Relaxed structures from a DFT study of the etch step *AlBr + *Br → AlBr2(g) (the Al is an adatom, and takes Br from the terrace) on Al(111) with 0.9 Br per nm² on its terrace

They can include metastable forms and reference structures, such as a clean host or a free molecule. Learned potentials proposed many of the starting structures, and made any amorphous part.

A slab (Al65Br2), relaxed in r2SCAN+rVV10 with the first 32 atoms held:
67
Lattice="11.281 0 0 -5.6405 9.7696 0 0 0 25" pbc="T T F"
Al 0 1.628 6
Al 2.82 1.628 6
Al 5.641 1.628 6
Al 8.461 1.628 6
Al -1.41 4.071 6
Al 1.41 4.071 6
Al 4.23 4.071 6
Al 7.051 4.071 6
Al -2.82 6.513 6
Al 0 6.513 6
Al 2.82 6.513 6
Al 5.641 6.513 6
Al -4.23 8.956 6
Al -1.41 8.956 6
Al 1.41 8.956 6
Al 4.23 8.956 6
Al 1.41 0.814 8.303
Al 4.23 0.814 8.303
Al 7.051 0.814 8.303
Al 9.871 0.814 8.303
Al 0 3.257 8.303
Al 2.82 3.257 8.303
Al 5.64 3.257 8.303
Al 8.461 3.257 8.303
Al -1.41 5.699 8.303
Al 1.41 5.699 8.303
Al 4.23 5.699 8.303
Al 7.051 5.699 8.303
Al -2.82 8.141 8.303
Al 0 8.141 8.303
Al 2.82 8.141 8.303
Al 5.641 8.141 8.303
Al 8.467 0.002 10.549
Al 0.006 0 10.576
Al -1.407 2.443 10.569
Al 1.41 2.44 10.585
Al 4.216 2.444 10.598
Al 7.04 2.442 10.573
Al 0.003 4.897 10.586
Al 5.621 4.882 10.59
Al 8.453 4.885 10.56
Al -1.386 7.338 10.639
Al 1.392 7.315 10.582
Al 4.23 7.324 10.581
Al 7.048 7.324 10.565
Al -2.811 9.758 10.582
Al -0.022 9.76 10.57
Al 2.814 4.882 10.673
Al -2.861 6.487 12.831
Al 1.453 9.011 12.796
Al -0.006 1.613 12.88
Al 2.818 1.579 12.91
Al 5.64 1.61 12.886
Al 8.472 1.648 12.866
Al 1.327 4.016 12.922
Al -1.436 4.079 12.873
Al 7.045 4.059 12.884
Al 5.645 6.521 12.901
Al 2.819 6.624 12.899
Al -4.224 8.939 12.886
Al 4.258 8.982 12.873
Al 4.276 4.028 12.954
Al -0.016 6.503 13.031
Al -1.419 8.947 13.002
Al 2.768 4.956 14.905
Br -0.589 7.749 15.256
Br 2.674 5.014 17.161

A slab (Al65Br2), relaxed in r2SCAN+rVV10 with the first 32 atoms held:
67
Lattice="11.281 0 0 -5.6405 9.7696 0 0 0 25" pbc="T T F"
Al 0 1.628 6
Al 2.82 1.628 6
Al 5.641 1.628 6
Al 8.461 1.628 6
Al -1.41 4.071 6
Al 1.41 4.071 6
Al 4.23 4.071 6
Al 7.051 4.071 6
Al -2.82 6.513 6
Al 0 6.513 6
Al 2.82 6.513 6
Al 5.641 6.513 6
Al -4.23 8.956 6
Al -1.41 8.956 6
Al 1.41 8.956 6
Al 4.23 8.956 6
Al 1.41 0.814 8.303
Al 4.23 0.814 8.303
Al 7.051 0.814 8.303
Al 9.871 0.814 8.303
Al 0 3.257 8.303
Al 2.82 3.257 8.303
Al 5.64 3.257 8.303
Al 8.461 3.257 8.303
Al -1.41 5.699 8.303
Al 1.41 5.699 8.303
Al 4.23 5.699 8.303
Al 7.051 5.699 8.303
Al -2.82 8.141 8.303
Al 0 8.141 8.303
Al 2.82 8.141 8.303
Al 5.641 8.141 8.303
Al 5.632 0.019 10.578
Al 8.459 0.004 10.551
Al 1.414 2.421 10.56
Al 9.866 2.442 10.551
Al 4.23 2.455 10.603
Al 7.008 2.466 10.638
Al -0.002 4.894 10.608
Al 2.793 4.9 10.633
Al 5.629 4.879 10.602
Al 8.44 4.883 10.578
Al -4.212 7.325 10.587
Al -1.386 7.314 10.605
Al 1.402 7.324 10.608
Al 4.251 7.335 10.56
Al -5.625 9.761 10.572
Al -2.809 9.755 10.587
Al 8.48 1.617 12.815
Al -0.013 1.569 12.874
Al 2.834 1.565 12.882
Al 1.287 3.901 12.856
Al -1.463 4.044 12.876
Al 4.083 4.156 12.932
Al -2.772 6.49 12.914
Al 5.702 6.532 12.883
Al 2.906 6.704 12.856
Al -4.192 8.933 12.898
Al -1.366 8.925 12.914
Al 1.407 9.014 12.876
Al 4.275 8.996 12.874
Al 5.606 1.647 13.011
Al 7.016 4.09 13.007
Al 0.081 6.466 13.024
Al 2.154 5.268 14.832
Br 6.293 2.87 15.248
Br 2.19 5.246 17.091

A slab (Al65Br2), relaxed in r2SCAN+rVV10 with the first 32 atoms held:
67
Lattice="11.281 0 0 -5.6405 9.7696 0 0 0 25" pbc="T T F"
Al 0 1.628 6
Al 2.82 1.628 6
Al 5.641 1.628 6
Al 8.461 1.628 6
Al -1.41 4.071 6
Al 1.41 4.071 6
Al 4.23 4.071 6
Al 7.051 4.071 6
Al -2.82 6.513 6
Al 0 6.513 6
Al 2.82 6.513 6
Al 5.641 6.513 6
Al -4.23 8.956 6
Al -1.41 8.956 6
Al 1.41 8.956 6
Al 4.23 8.956 6
Al 1.41 0.814 8.303
Al 4.23 0.814 8.303
Al 7.051 0.814 8.303
Al 9.871 0.814 8.303
Al 0 3.257 8.303
Al 2.82 3.257 8.303
Al 5.64 3.257 8.303
Al 8.461 3.257 8.303
Al -1.41 5.699 8.303
Al 1.41 5.699 8.303
Al 4.23 5.699 8.303
Al 7.051 5.699 8.303
Al -2.82 8.141 8.303
Al 0 8.141 8.303
Al 2.82 8.141 8.303
Al 5.641 8.141 8.303
Al 2.82 0.003 10.576
Al 5.638 0.001 10.573
Al -1.407 2.446 10.553
Al 1.417 2.445 10.582
Al 4.225 2.449 10.589
Al 7.044 2.443 10.567
Al -2.82 4.889 10.574
Al 0.004 4.888 10.585
Al 5.631 4.887 10.586
Al -4.226 7.326 10.564
Al -1.411 7.326 10.578
Al 1.402 7.321 10.571
Al 4.234 7.351 10.603
Al 2.843 9.752 10.586
Al 5.619 9.753 10.593
Al 2.824 4.879 10.663
Al -0.012 1.62 12.85
Al 8.459 1.638 12.84
Al 2.824 1.607 12.903
Al 5.645 1.616 12.885
Al 1.333 4.027 12.92
Al 4.302 4.029 12.944
Al -1.428 4.074 12.877
Al 7.068 4.071 12.877
Al -2.815 6.513 12.885
Al -0.026 6.521 12.906
Al 5.674 6.519 12.87
Al 2.807 6.588 12.87
Al -4.215 8.95 12.859
Al -1.413 8.953 12.885
Al 1.391 8.964 12.854
Al 4.239 8.971 13.192
Al 2.8 4.924 14.903
Br 4.23 8.98 15.562
Br 2.734 4.973 17.153

A molecule (AlBr2, net moment 1 μB), relaxed in r2SCAN+rVV10:
3
AlBr2
Al 0.036 -0.222 -0.728
Br 0.006 -1.752 0.935
Br -0.042 1.974 -0.207

A slab (Al65Br2), relaxed in r2SCAN+rVV10 with the first 32 atoms held:
67
Lattice="11.281 0 0 -5.6405 9.7696 0 0 0 25" pbc="T T F"
Al 0 1.628 6
Al 2.82 1.628 6
Al 5.641 1.628 6
Al 8.461 1.628 6
Al -1.41 4.071 6
Al 1.41 4.071 6
Al 4.23 4.071 6
Al 7.051 4.071 6
Al -2.82 6.513 6
Al 0 6.513 6
Al 2.82 6.513 6
Al 5.641 6.513 6
Al -4.23 8.956 6
Al -1.41 8.956 6
Al 1.41 8.956 6
Al 4.23 8.956 6
Al 1.41 0.814 8.303
Al 4.23 0.814 8.303
Al 7.051 0.814 8.303
Al 9.871 0.814 8.303
Al 0 3.257 8.303
Al 2.82 3.257 8.303
Al 5.64 3.257 8.303
Al 8.461 3.257 8.303
Al -1.41 5.699 8.303
Al 1.41 5.699 8.303
Al 4.23 5.699 8.303
Al 7.051 5.699 8.303
Al -2.82 8.141 8.303
Al 0 8.141 8.303
Al 2.82 8.141 8.303
Al 5.641 8.141 8.303
Al 5.635 0 10.583
Al -1.408 2.443 10.575
Al 1.407 2.431 10.577
Al 7.049 2.443 10.571
Al 4.224 2.46 10.581
Al -2.822 4.89 10.582
Al 0.01 4.886 10.596
Al 2.826 4.882 10.647
Al 5.622 4.882 10.581
Al -4.217 7.326 10.578
Al -1.398 7.32 10.588
Al 1.413 7.318 10.596
Al 4.238 7.337 10.578
Al -5.637 9.768 10.58
Al -2.813 9.758 10.578
Al 2.821 9.768 10.575
Al -0.014 1.599 12.892
Al 2.821 1.593 12.871
Al 5.634 1.632 12.875
Al 8.456 1.63 12.883
Al 1.354 3.985 12.904
Al -1.426 4.059 12.896
Al 7.046 4.071 12.874
Al -2.809 6.504 12.899
Al -0.002 6.513 12.911
Al 5.671 6.529 12.87
Al 2.867 6.608 12.905
Al -4.217 8.946 12.89
Al -1.402 8.948 12.9
Al 1.405 8.976 12.897
Al 4.245 8.984 12.893
Al 4.235 4.07 13.051
Al 2.155 5.268 15.038
Br 4.117 4.134 15.824
Br 0.886 6.004 16.776
